Relaxed structures from a DFT study of gaseous Pd(hfac)2; name: bis(hexafluoroacetylacetonato)palladium

They can include metastable forms and fragments. An ion may have rearranged or come apart. Learned potentials proposed many of the starting structures.

The neutral form of Pd(hfac)2 (10 C, 12 F, 2 H, 4 O and 1 Pd atoms, singlet), relaxed in ωB97X-D3(BJ):
29
pbc="F F F"
Pd 0 -0.001 0
F -2.476 3.196 2.296
C -3.199 2.323 1.583
F -4.222 2.987 1.023
F -3.705 1.407 2.418
C -2.302 1.638 0.526
O -1.355 0.993 1.052
C -2.606 1.797 -0.83
C -1.837 1.217 -1.843
C -2.238 1.45 -3.318
F -1.253 2.091 -3.96
F -2.45 0.276 -3.925
F -3.355 2.185 -3.429
O -0.807 0.499 -1.739
H -3.471 2.394 -1.106
F 3.709 -1.397 -2.414
C 3.202 -2.317 -1.583
F 4.224 -2.982 -1.024
F 2.481 -3.188 -2.301
C 2.302 -1.636 -0.526
O 1.355 -0.993 -1.051
C 2.606 -1.797 0.83
C 1.835 -1.22 1.844
C 2.236 -1.455 3.318
F 3.353 -2.19 3.428
F 1.25 -2.097 3.959
F 2.446 -0.282 3.928
O 0.805 -0.501 1.74
H 3.472 -2.393 1.105

The cation of Pd(hfac)2 (10 C, 12 F, 2 H, 4 O and 1 Pd atoms, charge +1, doublet), relaxed in ωB97X-D3(BJ):
29
pbc="F F F"
Pd -0.064 0.052 -0.036
F -4.486 -0.985 -0.556
C -4.036 -0.112 -1.457
F -4.97 0.817 -1.665
F -3.796 -0.75 -2.606
C -2.716 0.521 -0.948
O -1.84 -0.361 -0.682
C -2.603 1.906 -0.839
C -1.429 2.52 -0.405
C -1.351 4.064 -0.309
F -1.02 4.411 0.936
F -0.415 4.508 -1.152
F -2.518 4.63 -0.62
O -0.338 1.968 -0.057
H -3.456 2.528 -1.102
F 4.095 1.412 1.455
C 4.071 0.096 1.415
F 4.294 -0.409 2.633
F 5.008 -0.359 0.576
C 2.692 -0.423 0.922
O 1.824 0.404 0.64
C 2.541 -1.865 0.836
C 1.327 -2.523 0.386
C 1.35 -4.076 0.366
F 1.558 -4.503 1.617
F 2.372 -4.468 -0.402
F 0.218 -4.56 -0.099
O 0.297 -1.95 0.028
H 3.392 -2.492 1.124

The anion of Pd(hfac)2 (10 C, 12 F, 2 H, 4 O and 1 Pd atoms, charge -1, doublet), relaxed in ωB97X-D3(BJ):
29
pbc="F F F"
Pd 0 0 0
F -2.777 3.416 2.185
C -3.446 2.473 1.492
F -4.499 3.088 0.91
F -3.948 1.596 2.381
C -2.499 1.759 0.489
O -1.58 1.14 1.051
C -2.79 1.911 -0.882
C -2.021 1.345 -1.918
C -2.48 1.633 -3.374
F -1.516 2.284 -4.053
F -2.734 0.484 -4.03
F -3.598 2.388 -3.457
O -1.002 0.635 -1.867
H -3.658 2.504 -1.156
F 3.948 -1.596 -2.381
C 3.446 -2.473 -1.492
F 4.499 -3.089 -0.909
F 2.777 -3.416 -2.185
C 2.499 -1.759 -0.489
O 1.58 -1.14 -1.051
C 2.79 -1.911 0.882
C 2.021 -1.345 1.918
C 2.48 -1.632 3.374
F 3.598 -2.387 3.457
F 1.517 -2.283 4.053
F 2.734 -0.484 4.03
O 1.002 -0.636 1.867
H 3.658 -2.504 1.156
